Relaxed structures from a DFT study of these cases:
- a layer of atomic F on the Ru(0001) surface; 10.5 F atoms/nm²
- subsurface interstitial F under the Ru(0001) surface

They can include metastable forms, forms that only their symmetry keeps from distorting, and reference structures, such as a clean host or a free molecule. Many lattices were held, and may come from another functional. Learned potentials proposed many of the starting structures, and made any amorphous part.

A slab (6 F and 54 Ru atoms), relaxed in rev-vdW-DF2 with the first 18 atoms held:
60
Lattice="8.127 0 0 -4.0635 7.0382 0 0 0 24.2" pbc="T T F"
Ru 0 1.564 5.5
Ru 2.709 1.564 5.5
Ru 5.418 1.564 5.5
Ru -1.355 3.91 5.5
Ru 1.354 3.91 5.5
Ru 4.064 3.91 5.5
Ru -2.709 6.256 5.5
Ru 0 6.256 5.5
Ru 2.709 6.256 5.5
Ru 1.355 0.782 7.637
Ru 4.064 0.782 7.637
Ru 6.772 0.782 7.637
Ru 0 3.128 7.637
Ru 2.709 3.128 7.637
Ru 5.418 3.128 7.637
Ru -1.355 5.474 7.637
Ru 1.355 5.474 7.637
Ru 4.064 5.474 7.637
Ru 0 1.565 9.743
Ru 2.711 1.564 9.749
Ru 1.358 3.911 9.749
Ru -2.709 6.255 9.746
Ru -0.001 6.257 9.748
Ru 5.417 1.565 9.751
Ru -1.356 3.91 9.751
Ru 4.063 3.908 9.753
Ru 2.707 6.254 9.751
Ru 1.354 0.783 11.915
Ru 4.063 0.778 11.926
Ru 6.779 0.779 11.916
Ru 0.003 3.126 11.915
Ru 2.702 3.124 11.927
Ru 5.42 3.128 11.921
Ru -1.354 5.477 11.918
Ru 1.352 5.474 11.917
Ru 4.062 5.482 11.921
Ru 0.013 1.56 14.049
Ru 2.72 1.562 14.072
Ru 5.423 1.554 14.064
Ru -1.348 3.925 14.067
Ru 1.357 3.923 14.085
Ru 4.052 3.908 14.056
Ru -2.704 6.26 14.062
Ru 0.01 6.254 14.09
Ru 2.694 6.251 14.086
Ru 5.409 3.127 16.048
Ru 1.361 0.79 16.1
Ru 4.086 0.836 16.125
Ru 6.81 0.826 16.099
Ru -0.032 3.081 16.088
Ru 2.711 3.147 16.123
Ru -1.417 5.455 16.129
Ru 4.098 5.476 16.079
Ru 1.404 5.442 16.166
F -0.004 6.27 17.644
F 4.072 2.252 17.731
F -1.044 2.166 17.77
F 2.136 4.356 17.825
F -2.777 4.959 17.759
F 1.402 0.806 18.008

A slab (6 F and 54 Ru atoms), relaxed in rev-vdW-DF2 with the first 18 atoms held:
60
Lattice="8.127 0 0 -4.0635 7.0382 0 0 0 24.2" pbc="T T F"
Ru 0 1.564 5.5
Ru 2.709 1.564 5.5
Ru 5.418 1.564 5.5
Ru -1.355 3.91 5.5
Ru 1.354 3.91 5.5
Ru 4.064 3.91 5.5
Ru -2.709 6.256 5.5
Ru 0 6.256 5.5
Ru 2.709 6.256 5.5
Ru 1.355 0.782 7.637
Ru 4.064 0.782 7.637
Ru 6.772 0.782 7.637
Ru 0 3.128 7.637
Ru 2.709 3.128 7.637
Ru 5.418 3.128 7.637
Ru -1.355 5.474 7.637
Ru 1.355 5.474 7.637
Ru 4.064 5.474 7.637
Ru 5.419 1.567 9.749
Ru 4.065 3.907 9.745
Ru -2.706 6.256 9.745
Ru -0.002 6.254 9.749
Ru 2.709 6.256 9.748
Ru -0.002 1.566 9.755
Ru 2.709 1.564 9.751
Ru -1.353 3.909 9.753
Ru 1.352 3.911 9.755
Ru 1.36 0.784 11.916
Ru 4.065 0.781 11.918
Ru 6.765 0.786 11.914
Ru 0.001 3.128 11.937
Ru 2.711 3.122 11.917
Ru 5.419 3.125 11.929
Ru -1.351 5.475 11.929
Ru 1.348 5.479 11.914
Ru 4.067 5.472 11.902
Ru 4.065 3.908 14.049
Ru -2.706 6.256 14.049
Ru 2.708 6.257 14.042
Ru 0.004 1.571 14.083
Ru 2.706 1.566 14.064
Ru 5.428 1.569 14.079
Ru -1.346 3.906 14.094
Ru 1.351 3.904 14.083
Ru 0.001 6.245 14.079
Ru 4.06 5.477 16.038
Ru 1.375 0.764 16.104
Ru 4.07 0.779 16.108
Ru 6.789 0.761 16.125
Ru 0.034 3.109 16.121
Ru 2.735 3.12 16.104
Ru 5.377 3.147 16.147
Ru -1.391 5.5 16.147
Ru 1.381 5.47 16.125
F 6.746 2.3 17.703
F 0.027 4.738 17.704
F 2.61 6.313 17.728
F 3.93 3.499 17.791
F -2.418 6.577 17.791
F 4.153 0.728 18.009

A slab (6 F and 54 Ru atoms), relaxed in rev-vdW-DF2 with the first 18 atoms held:
60
Lattice="8.127 0 0 -4.0635 7.0382 0 0 0 24.2" pbc="T T F"
Ru 0 1.564 5.5
Ru 2.709 1.564 5.5
Ru 5.418 1.564 5.5
Ru -1.355 3.91 5.5
Ru 1.354 3.91 5.5
Ru 4.064 3.91 5.5
Ru -2.709 6.256 5.5
Ru 0 6.256 5.5
Ru 2.709 6.256 5.5
Ru 1.355 0.782 7.637
Ru 4.064 0.782 7.637
Ru 6.772 0.782 7.637
Ru 0 3.128 7.637
Ru 2.709 3.128 7.637
Ru 5.418 3.128 7.637
Ru -1.355 5.474 7.637
Ru 1.355 5.474 7.637
Ru 4.064 5.474 7.637
Ru 0 1.563 9.746
Ru 5.417 1.564 9.746
Ru -1.354 3.909 9.749
Ru -2.712 6.256 9.747
Ru 0.001 6.255 9.745
Ru 2.712 1.565 9.752
Ru 1.357 3.912 9.752
Ru 4.063 3.91 9.753
Ru 2.71 6.253 9.75
Ru 1.349 0.785 11.915
Ru 4.068 0.781 11.915
Ru 6.775 0.783 11.92
Ru -0.001 3.121 11.916
Ru 2.705 3.126 11.928
Ru 5.424 3.124 11.923
Ru -1.355 5.47 11.911
Ru 1.357 5.475 11.925
Ru 4.063 5.476 11.93
Ru -0.001 1.57 14.065
Ru 2.709 1.569 14.078
Ru 5.417 1.56 14.063
Ru -1.353 3.907 14.071
Ru 1.344 3.907 14.077
Ru 4.063 3.916 14.065
Ru 2.709 6.249 14.078
Ru -2.707 6.254 14.059
Ru -0.008 6.257 14.059
Ru 1.337 0.756 16.096
Ru 4.058 0.804 16.13
Ru 6.761 0.787 16.109
Ru -0.01 3.124 16.125
Ru 2.709 3.144 16.081
Ru 5.391 3.12 16.095
Ru -1.368 5.468 16.082
Ru 1.348 5.46 16.12
Ru 4.095 5.487 16.139
F 4.246 2.331 17.74
F 2.69 4.727 17.705
F -0.014 6.273 17.692
F -3.016 6.554 17.785
F 6.643 0.744 18.006
F 0.078 3.175 18.035

A slab (6 F and 54 Ru atoms), relaxed in rev-vdW-DF2 with the first 18 atoms held:
60
Lattice="8.127 0 0 -4.0635 7.0382 0 0 0 24.2" pbc="T T F"
Ru 0 1.564 5.5
Ru 2.709 1.564 5.5
Ru 5.418 1.564 5.5
Ru -1.355 3.91 5.5
Ru 1.354 3.91 5.5
Ru 4.064 3.91 5.5
Ru -2.709 6.256 5.5
Ru 0 6.256 5.5
Ru 2.709 6.256 5.5
Ru 1.355 0.782 7.637
Ru 4.064 0.782 7.637
Ru 6.772 0.782 7.637
Ru 0 3.128 7.637
Ru 2.709 3.128 7.637
Ru 5.418 3.128 7.637
Ru -1.355 5.474 7.637
Ru 1.355 5.474 7.637
Ru 4.064 5.474 7.637
Ru -0.001 1.564 9.743
Ru 2.711 1.565 9.75
Ru -1.356 3.909 9.75
Ru 1.357 3.909 9.749
Ru -2.709 6.255 9.743
Ru 0.001 6.259 9.749
Ru 5.417 1.565 9.752
Ru 4.063 3.909 9.752
Ru 2.707 6.255 9.752
Ru 1.356 0.782 11.914
Ru 4.063 0.78 11.931
Ru 6.779 0.777 11.922
Ru 0.003 3.126 11.913
Ru 2.707 3.128 11.931
Ru 5.418 3.128 11.921
Ru -1.355 5.478 11.913
Ru 1.355 5.474 11.918
Ru 4.062 5.482 11.922
Ru 0.017 1.561 14.052
Ru 2.727 1.574 14.079
Ru 5.42 1.559 14.07
Ru -1.336 3.92 14.054
Ru 1.363 3.922 14.082
Ru 4.06 3.914 14.07
Ru 2.694 6.247 14.097
Ru -2.703 6.272 14.052
Ru 0.015 6.258 14.082
Ru 1.37 0.79 16.103
Ru 4.095 0.777 16.137
Ru 6.818 0.826 16.095
Ru -0.034 3.091 16.081
Ru 5.435 3.138 16.062
Ru 2.721 3.158 16.137
Ru -1.402 5.463 16.08
Ru 4.124 5.49 16.094
Ru 1.364 5.478 16.192
F 4.04 2.332 17.696
F -1.083 2.207 17.763
F 1.955 4.223 17.805
F -2.695 4.986 17.76
F 0.558 6.611 17.804
F 1.397 0.804 18.012

A slab (6 F and 54 Ru atoms), relaxed in rev-vdW-DF2 with the first 18 atoms held:
60
Lattice="8.127 0 0 -4.0635 7.0382 0 0 0 24.2" pbc="T T F"
Ru 0 1.564 5.5
Ru 2.709 1.564 5.5
Ru 5.418 1.564 5.5
Ru -1.355 3.91 5.5
Ru 1.354 3.91 5.5
Ru 4.064 3.91 5.5
Ru -2.709 6.256 5.5
Ru 0 6.256 5.5
Ru 2.709 6.256 5.5
Ru 1.355 0.782 7.637
Ru 4.064 0.782 7.637
Ru 6.772 0.782 7.637
Ru 0 3.128 7.637
Ru 2.709 3.128 7.637
Ru 5.418 3.128 7.637
Ru -1.355 5.474 7.637
Ru 1.355 5.474 7.637
Ru 4.064 5.474 7.637
Ru -0.001 1.564 9.741
Ru 2.71 1.565 9.748
Ru 5.417 1.566 9.75
Ru -2.709 6.255 9.748
Ru -0.002 6.257 9.748
Ru -1.357 3.91 9.75
Ru 1.356 3.911 9.751
Ru 4.063 3.91 9.752
Ru 2.709 6.254 9.751
Ru 1.353 0.783 11.917
Ru 4.061 0.783 11.918
Ru 6.777 0.782 11.915
Ru 0.002 3.124 11.916
Ru 2.701 3.124 11.926
Ru 5.418 3.127 11.921
Ru -1.357 5.474 11.918
Ru 1.351 5.476 11.914
Ru 4.062 5.482 11.927
Ru 0.009 1.557 14.052
Ru 2.711 1.56 14.076
Ru 5.413 1.554 14.067
Ru -1.35 3.917 14.068
Ru 1.351 3.922 14.082
Ru 4.052 3.915 14.058
Ru -2.706 6.254 14.075
Ru 0.002 6.254 14.07
Ru 2.696 6.252 14.082
Ru 1.355 0.78 16.108
Ru 4.071 0.823 16.123
Ru 6.802 0.829 16.097
Ru -0.027 3.077 16.098
Ru 2.709 3.13 16.104
Ru 5.404 3.135 16.059
Ru -1.386 5.446 16.123
Ru 1.376 5.46 16.138
Ru 4.061 5.472 16.104
F 3.993 2.231 17.736
F -2.648 4.808 17.735
F 0.014 6.246 17.67
F -1.031 2.16 17.774
F 2.592 4.757 17.761
F 1.388 0.76 18.018

A slab (6 F and 54 Ru atoms), relaxed in rev-vdW-DF2 with the first 18 atoms held:
60
Lattice="8.127 0 0 -4.0635 7.0382 0 0 0 24.2" pbc="T T F"
Ru 0 1.564 5.5
Ru 2.709 1.564 5.5
Ru 5.418 1.564 5.5
Ru -1.355 3.91 5.5
Ru 1.354 3.91 5.5
Ru 4.064 3.91 5.5
Ru -2.709 6.256 5.5
Ru 0 6.256 5.5
Ru 2.709 6.256 5.5
Ru 1.355 0.782 7.637
Ru 4.064 0.782 7.637
Ru 6.772 0.782 7.637
Ru 0 3.128 7.637
Ru 2.709 3.128 7.637
Ru 5.418 3.128 7.637
Ru -1.355 5.474 7.637
Ru 1.355 5.474 7.637
Ru 4.064 5.474 7.637
Ru 0 1.561 9.75
Ru 2.708 1.564 9.747
Ru 5.419 1.564 9.747
Ru -1.356 3.909 9.744
Ru 1.357 3.909 9.744
Ru 4.063 3.91 9.751
Ru -2.712 6.257 9.753
Ru 0 6.257 9.75
Ru 2.712 6.258 9.753
Ru 1.357 0.788 11.926
Ru 4.064 0.784 11.91
Ru 6.77 0.789 11.927
Ru 0 3.129 11.914
Ru 2.706 3.126 11.919
Ru 5.421 3.126 11.919
Ru -1.348 5.468 11.916
Ru 1.348 5.468 11.917
Ru 4.063 5.469 11.924
Ru 0.001 1.561 14.066
Ru 2.72 1.557 14.088
Ru 5.409 1.557 14.088
Ru -1.353 3.908 14.057
Ru 1.353 3.908 14.057
Ru 4.064 3.898 14.081
Ru -2.7 6.262 14.055
Ru 0.001 6.27 14.076
Ru 2.702 6.262 14.056
Ru 4.065 5.492 16.041
Ru 1.324 0.756 16.114
Ru 4.064 0.754 16.146
Ru 6.806 0.755 16.115
Ru 0.001 3.13 16.096
Ru 2.685 3.181 16.134
Ru 5.443 3.183 16.134
Ru -1.371 5.451 16.087
Ru 1.374 5.451 16.088
F -0.002 0.083 17.736
F 2.667 1.514 17.682
F 5.464 1.519 17.68
F -2.39 4.632 17.768
F 2.393 4.634 17.768
F 0.002 3.093 18.004

A slab (6 F and 54 Ru atoms), relaxed in rev-vdW-DF2 with the first 18 atoms held:
60
Lattice="8.127 0 0 -4.0635 7.0382 0 0 0 24.2" pbc="T T F"
Ru 0 1.564 5.5
Ru 2.709 1.564 5.5
Ru 5.418 1.564 5.5
Ru -1.355 3.91 5.5
Ru 1.354 3.91 5.5
Ru 4.064 3.91 5.5
Ru -2.709 6.256 5.5
Ru 0 6.256 5.5
Ru 2.709 6.256 5.5
Ru 1.355 0.782 7.637
Ru 4.064 0.782 7.637
Ru 6.772 0.782 7.637
Ru 0 3.128 7.637
Ru 2.709 3.128 7.637
Ru 5.418 3.128 7.637
Ru -1.355 5.474 7.637
Ru 1.355 5.474 7.637
Ru 4.064 5.474 7.637
Ru 2.707 1.562 9.747
Ru -1.355 3.909 9.746
Ru 1.354 3.91 9.749
Ru 4.062 3.911 9.745
Ru -2.712 6.258 9.75
Ru -0.001 6.256 9.745
Ru -0.001 1.563 9.753
Ru 5.42 1.566 9.752
Ru 2.711 6.258 9.752
Ru 1.356 0.781 11.93
Ru 4.064 0.776 11.915
Ru 6.768 0.779 11.928
Ru 0 3.136 11.923
Ru 2.705 3.13 11.911
Ru 5.419 3.133 11.916
Ru -1.353 5.476 11.919
Ru 1.348 5.476 11.918
Ru 4.065 5.475 11.924
Ru 0.004 1.561 14.064
Ru 2.708 1.566 14.058
Ru 5.422 1.562 14.078
Ru -1.359 3.912 14.062
Ru 1.353 3.913 14.073
Ru 4.059 3.903 14.062
Ru 2.701 6.248 14.077
Ru -2.716 6.259 14.078
Ru 0.004 6.252 14.065
Ru 1.375 0.801 16.134
Ru 4.034 0.78 16.096
Ru 6.785 0.773 16.08
Ru -0.024 3.109 16.094
Ru 2.697 3.114 16.085
Ru 5.437 3.114 16.131
Ru -1.355 5.466 16.109
Ru 1.345 5.467 16.125
Ru 4.048 5.479 16.121
F -1.273 2.527 17.745
F 4.079 3.902 17.691
F -4.046 7.007 17.707
F 2.802 1.203 17.776
F -1.453 5.402 18.007
F 1.433 5.529 18.035

A slab (6 F and 54 Ru atoms), relaxed in rev-vdW-DF2 with the first 18 atoms held:
60
Lattice="8.127 0 0 -4.0635 7.0382 0 0 0 24.2" pbc="T T F"
Ru 0 1.564 5.5
Ru 2.709 1.564 5.5
Ru 5.418 1.564 5.5
Ru -1.355 3.91 5.5
Ru 1.354 3.91 5.5
Ru 4.064 3.91 5.5
Ru -2.709 6.256 5.5
Ru 0 6.256 5.5
Ru 2.709 6.256 5.5
Ru 1.355 0.782 7.637
Ru 4.064 0.782 7.637
Ru 6.772 0.782 7.637
Ru 0 3.128 7.637
Ru 2.709 3.128 7.637
Ru 5.418 3.128 7.637
Ru -1.355 5.474 7.637
Ru 1.355 5.474 7.637
Ru 4.064 5.474 7.637
Ru 2.704 1.544 9.742
Ru 5.424 1.546 9.742
Ru -1.336 3.914 9.742
Ru 1.334 3.915 9.742
Ru -2.694 6.27 9.742
Ru 2.695 6.271 9.742
Ru 0 1.564 9.751
Ru 4.063 3.91 9.767
Ru 0 6.256 9.765
Ru 2.509 3.011 11.824
Ru 5.619 3.012 11.824
Ru 4.065 5.705 11.824
Ru 1.394 0.759 11.981
Ru 4.065 0.799 11.965
Ru 6.739 0.761 11.988
Ru 0.001 3.167 11.987
Ru -1.369 5.464 11.965
Ru 1.364 5.468 11.954
F 4.063 3.911 12.697
Ru 0.019 1.553 14.124
Ru 0.01 6.251 14.143
Ru 2.717 1.591 14.175
Ru 5.424 1.575 14.182
Ru -1.361 3.899 14.182
Ru 1.379 3.904 14.184
Ru -2.729 6.235 14.175
Ru 2.727 6.238 14.185
Ru 4.062 3.909 14.654
Ru 1.37 0.773 16.19
Ru 4.083 0.765 16.207
Ru 6.803 0.793 16.189
Ru 0.007 3.096 16.189
Ru -1.329 5.466 16.206
Ru 1.344 5.48 16.211
Ru 5.55 3.054 16.347
Ru 2.6 3.044 16.436
Ru 4.082 5.611 16.432
F 3.892 2.039 17.923
F -1.13 2.216 17.879
F 2.486 4.814 17.922
F -2.53 4.983 17.921
F 1.299 0.808 18.121

A slab (6 F and 54 Ru atoms), relaxed in rev-vdW-DF2 with the first 18 atoms held:
60
Lattice="8.127 0 0 -4.0635 7.0382 0 0 0 24.2" pbc="T T F"
Ru 0 1.564 5.5
Ru 2.709 1.564 5.5
Ru 5.418 1.564 5.5
Ru -1.355 3.91 5.5
Ru 1.354 3.91 5.5
Ru 4.064 3.91 5.5
Ru -2.709 6.256 5.5
Ru 0 6.256 5.5
Ru 2.709 6.256 5.5
Ru 1.355 0.782 7.637
Ru 4.064 0.782 7.637
Ru 6.772 0.782 7.637
Ru 0 3.128 7.637
Ru 2.709 3.128 7.637
Ru 5.418 3.128 7.637
Ru -1.355 5.474 7.637
Ru 1.355 5.474 7.637
Ru 4.064 5.474 7.637
Ru 5.418 1.546 9.706
Ru 0.015 6.266 9.722
Ru 2.693 6.266 9.717
Ru 0.014 1.574 9.767
Ru 2.696 1.573 9.766
Ru -1.342 3.904 9.761
Ru 1.356 3.895 9.767
Ru 4.052 3.904 9.762
Ru -2.709 6.272 9.759
Ru 5.418 2.882 11.797
Ru -1.169 5.588 11.818
Ru 3.868 5.596 11.809
Ru 1.356 0.787 11.979
Ru 4.061 0.776 11.983
Ru 6.775 0.777 11.984
Ru -0.002 3.129 11.981
Ru 2.714 3.131 11.992
Ru 1.352 5.479 11.965
F 5.395 4.651 12.789
Ru 0.024 1.575 14.142
Ru 2.709 1.579 14.157
Ru 5.429 1.574 14.153
Ru 1.357 3.916 14.169
Ru 2.724 6.246 14.168
Ru 0.002 6.255 14.165
Ru -1.26 3.893 14.286
Ru 3.974 3.867 14.323
Ru -2.696 6.362 14.281
Ru 1.367 0.821 16.239
Ru 4.094 0.799 16.194
Ru 6.785 0.8 16.192
Ru -0.01 3.104 16.234
Ru 5.45 3.092 16.215
Ru 1.373 5.486 16.214
Ru 2.687 3.147 16.319
Ru -1.357 5.493 16.266
Ru 4.109 5.513 16.262
F 3.949 2.117 17.867
F -1.147 2.206 17.873
F 2.004 4.45 17.947
F -2.658 5.054 17.92
F 1.356 0.903 18.153

A slab (6 F and 54 Ru atoms), relaxed in rev-vdW-DF2 with the first 18 atoms held:
60
Lattice="8.127 0 0 -4.0635 7.0382 0 0 0 24.2" pbc="T T F"
Ru 0 1.564 5.5
Ru 2.709 1.564 5.5
Ru 5.418 1.564 5.5
Ru -1.355 3.91 5.5
Ru 1.354 3.91 5.5
Ru 4.064 3.91 5.5
Ru -2.709 6.256 5.5
Ru 0 6.256 5.5
Ru 2.709 6.256 5.5
Ru 1.355 0.782 7.637
Ru 4.064 0.782 7.637
Ru 6.772 0.782 7.637
Ru 0 3.128 7.637
Ru 2.709 3.128 7.637
Ru 5.418 3.128 7.637
Ru -1.355 5.474 7.637
Ru 1.355 5.474 7.637
Ru 4.064 5.474 7.637
Ru 5.418 1.49 9.699
Ru -1.289 3.945 9.696
Ru 3.998 3.946 9.697
Ru 0.009 1.56 9.788
Ru 2.701 1.56 9.788
Ru 1.357 3.904 9.776
Ru -2.711 6.264 9.787
Ru -0.003 6.258 9.778
Ru 2.714 6.258 9.778
Ru 5.417 3.129 11.496
Ru 1.356 0.781 12.014
Ru 4.07 0.776 11.974
Ru 6.768 0.772 11.976
Ru 0.005 3.136 11.972
Ru 2.702 3.135 11.987
Ru -1.347 5.475 11.963
Ru 1.353 5.473 11.965
Ru 4.052 5.474 11.978
F 5.403 3.143 13.416
Ru -0.024 1.583 14.166
Ru 2.755 1.587 14.186
Ru 1.35 3.894 14.184
Ru -2.705 6.225 14.176
Ru -0.011 6.274 14.184
Ru 2.717 6.269 14.192
Ru 5.422 1.361 14.32
Ru -1.176 4.021 14.31
Ru 3.877 4.004 14.35
Ru 1.369 0.794 16.208
Ru 4.067 0.761 16.304
Ru 6.812 0.788 16.296
Ru -0.002 3.088 16.275
Ru 5.436 3.129 16.259
Ru -1.367 5.515 16.281
Ru 1.367 5.475 16.251
Ru 4.107 5.544 16.283
Ru 2.652 3.147 16.357
F 3.907 2.148 17.906
F -1.096 2.193 17.928
F -2.665 4.979 17.919
F 2.077 4.529 17.989
F 1.378 0.809 18.133

A slab (6 F and 54 Ru atoms), relaxed in rev-vdW-DF2 with the first 18 atoms held:
60
Lattice="8.127 0 0 -4.0635 7.0382 0 0 0 24.2" pbc="T T F"
Ru 0 1.564 5.5
Ru 2.709 1.564 5.5
Ru 5.418 1.564 5.5
Ru -1.355 3.91 5.5
Ru 1.354 3.91 5.5
Ru 4.064 3.91 5.5
Ru -2.709 6.256 5.5
Ru 0 6.256 5.5
Ru 2.709 6.256 5.5
Ru 1.355 0.782 7.637
Ru 4.064 0.782 7.637
Ru 6.772 0.782 7.637
Ru 0 3.128 7.637
Ru 2.709 3.128 7.637
Ru 5.418 3.128 7.637
Ru -1.355 5.474 7.637
Ru 1.355 5.474 7.637
Ru 4.064 5.474 7.637
Ru -0.014 1.578 9.738
Ru 2.721 1.58 9.739
Ru -1.351 3.889 9.744
Ru 4.061 3.892 9.744
Ru 0.02 6.262 9.742
Ru 2.692 6.261 9.741
Ru 5.418 1.567 9.762
Ru 1.355 3.911 9.755
Ru -2.709 6.257 9.768
Ru 1.354 1.004 11.826
Ru -1.155 5.36 11.821
Ru 3.866 5.363 11.832
Ru 4.053 0.777 11.953
Ru 6.783 0.771 11.962
Ru -0.03 3.108 11.994
Ru 2.737 3.111 11.98
Ru 5.414 3.145 11.971
Ru 1.354 5.516 11.982
F -2.701 6.249 12.721
Ru 5.409 1.549 14.119
Ru 0.029 1.542 14.151
Ru 2.675 1.557 14.159
Ru -1.345 3.937 14.181
Ru 1.342 3.92 14.164
Ru 4.043 3.936 14.178
Ru -0.035 6.234 14.185
Ru 2.709 6.237 14.189
Ru -2.74 6.254 14.686
Ru 4.055 0.816 16.188
Ru 6.755 0.838 16.181
Ru -0.009 3.094 16.213
Ru 2.689 3.081 16.192
Ru 5.406 3.098 16.152
Ru 1.341 5.472 16.227
Ru 1.347 0.889 16.413
Ru -1.219 5.375 16.416
Ru 3.911 5.399 16.438
F 3.921 2.201 17.848
F -1.192 2.2 17.857
F -2.631 4.962 17.93
F 2.419 5.36 18.02
F 1.348 0.789 18.308

A slab (6 F and 54 Ru atoms), relaxed in rev-vdW-DF2 with the first 18 atoms held:
60
Lattice="8.127 0 0 -4.0635 7.0382 0 0 0 24.2" pbc="T T F"
Ru 0 1.564 5.5
Ru 2.709 1.564 5.5
Ru 5.418 1.564 5.5
Ru -1.355 3.91 5.5
Ru 1.354 3.91 5.5
Ru 4.064 3.91 5.5
Ru -2.709 6.256 5.5
Ru 0 6.256 5.5
Ru 2.709 6.256 5.5
Ru 1.355 0.782 7.637
Ru 4.064 0.782 7.637
Ru 6.772 0.782 7.637
Ru 0 3.128 7.637
Ru 2.709 3.128 7.637
Ru 5.418 3.128 7.637
Ru -1.355 5.474 7.637
Ru 1.355 5.474 7.637
Ru 4.064 5.474 7.637
Ru 0.005 1.544 9.742
Ru 5.413 1.547 9.744
Ru 1.374 3.915 9.741
Ru 4.046 3.914 9.742
Ru -2.724 6.27 9.741
Ru 0.015 6.272 9.742
Ru 2.708 1.564 9.751
Ru -1.355 3.908 9.767
Ru 2.71 6.256 9.764
Ru 0.197 3.013 11.827
Ru 5.216 3.013 11.828
Ru -1.356 5.706 11.819
Ru 1.346 5.467 11.95
Ru 1.315 0.76 11.98
Ru 4.096 0.76 11.989
Ru 6.771 0.795 11.971
Ru 2.707 3.169 11.985
Ru 4.077 5.465 11.969
F -1.356 3.916 12.701
Ru 2.689 1.558 14.125
Ru -0.014 1.595 14.165
Ru 5.406 1.576 14.19
Ru 1.329 3.906 14.184
Ru 4.075 3.907 14.184
Ru -2.689 6.245 14.17
Ru -0.017 6.24 14.187
Ru 2.693 6.257 14.152
Ru -1.345 3.882 14.658
Ru 1.326 0.79 16.191
Ru 4.021 0.783 16.195
Ru 6.756 0.769 16.209
Ru 2.713 3.096 16.174
Ru 1.344 5.475 16.224
Ru 4.057 5.497 16.202
Ru 5.285 3.058 16.378
Ru -1.401 5.627 16.37
Ru 0.129 3.097 16.465
F 6.858 2.125 17.899
F 3.817 2.234 17.882
F -2.813 4.939 17.912
F 0.79 4.474 18.005
F 1.375 0.821 18.123
